Relaxed structures: Cu3Al with Ag on 4 of 18 Cu sites and Zn on 3 of 6 Al sites

The cell and atoms relaxed within their starting symmetry. The learned potential PET-MAD chose the sites of any additives.

The crystal (Ag4Al3Cu14Zn3), relaxed in r2SCAN:
24
Lattice="6.2292 -0.0779 -0.1063 2.801 6.0577 -0.086 0.3245 1.2079 8.2253" pbc="T T T"
Ag 5.766 1.375 0.179
Ag 6.379 5.684 0.269
Zn 3.872 5.549 0.996
Ag 1.845 3.744 1.095
Cu 5.499 3.565 1.734
Zn 3.569 1.852 1.876
Cu 8.057 6.005 2.436
Cu 1.019 1.643 2.466
Cu 5.527 5.802 2.96
Cu 3.531 4.131 3.182
Al 7.216 3.855 3.598
Cu 5.227 2.175 3.805
Cu 2.7 1.993 4.303
Al 3.502 6.346 4.471
Cu 7.198 6.109 4.838
Cu 5.213 4.405 5.064
Cu 2.696 4.201 5.593
Cu 6.917 2.46 5.72
Al 4.382 2.259 6.216
Cu 5.176 6.711 6.309
Cu 8.884 6.412 6.79
Zn 6.957 4.709 6.922
Cu 2.354 2.788 7.743
Ag 4.37 4.594 7.66
